Relaxed crystal structures

Sr3Au11 (Immm), relaxed in r2SCAN:
{"group": "Immm", "cell": {"a": 4.574, "b": 10.004, "c": 13.636}, "sites": [["Sr", "2a", 0, 0, 0], ["Sr", "4i", 0, 0, 0.3063], ["Au", "2d", 0.5, 0, 0.5], ["Au", "4h", 0, 0.1971, 0.5], ["Au", "8l", 0, 0.2784, 0.1246], ["Au", "8l", 0, 0.3646, 0.3298]]}

NaAu9Zn3 (C2/m), relaxed in r2SCAN:
{"group": "C2/m", "cell": {"a": 5.357, "b": 13.032, "c": 6.982, "beta": 109.2}, "sites": [["Na", "2a", 0, 0, 0], ["Au", "2c", 0, 0, 0.5], ["Au", "8j", 0.0817, 0.391, 0.2137], ["Au", "8j", 0.1402, 0.1776, 0.3306], ["Zn", "2d", 0, 0.5, 0.5], ["Zn", "4e", 0.25, 0.25, 0]]}

CaSc4Au5 (P4/mmm), relaxed in r2SCAN:
{"group": "P4/mmm", "cell": {"a": 3.417, "c": 17.19}, "sites": [["Ca", "1a", 0, 0, 0], ["Sc", "2g", 0, 0, 0.2076], ["Sc", "2g", 0, 0, 0.4031], ["Au", "1d", 0.5, 0.5, 0.5], ["Au", "2h", 0.5, 0.5, 0.1203], ["Au", "2h", 0.5, 0.5, 0.3065]]}

AuAl2 (Fm-3m), relaxed in r2SCAN:
{"group": "Fm-3m", "cell": {"a": 6.004}, "sites": [["Au", "4a", 0, 0, 0], ["Al", "8c", 0.25, 0.25, 0.25]]}

Sc5Au4Tl (P4/mmm), relaxed in r2SCAN:
{"group": "P4/mmm", "cell": {"a": 3.383, "c": 17.561}, "sites": [["Sc", "1a", 0, 0, 0], ["Sc", "2g", 0, 0, 0.193], ["Sc", "2g", 0, 0, 0.3856], ["Au", "2h", 0.5, 0.5, 0.0963], ["Au", "2h", 0.5, 0.5, 0.2902], ["Tl", "1d", 0.5, 0.5, 0.5]]}

Sc5Au4Tl (R-3m), relaxed in r2SCAN:
{"group": "R-3m", "cell": {"a": 4.832, "c": 29.77}, "sites": [["Tl", "3a", 0, 0, 0], ["Sc", "6c", 0, 0, 0.1024], ["Au", "6c", 0, 0, 0.1966], ["Sc", "6c", 0, 0, 0.2948], ["Au", "6c", 0, 0, 0.3945], ["Sc", "3b", 0, 0, 0.5]]}

SrMgAu (Pnma), relaxed in r2SCAN:
{"group": "Pnma", "cell": {"a": 7.745, "b": 4.549, "c": 8.928}, "sites": [["Sr", "4c", 0.0346, 0.25, 0.1767], ["Mg", "4c", 0.1346, 0.25, 0.5589], ["Au", "4c", 0.2761, 0.25, 0.8786]]}
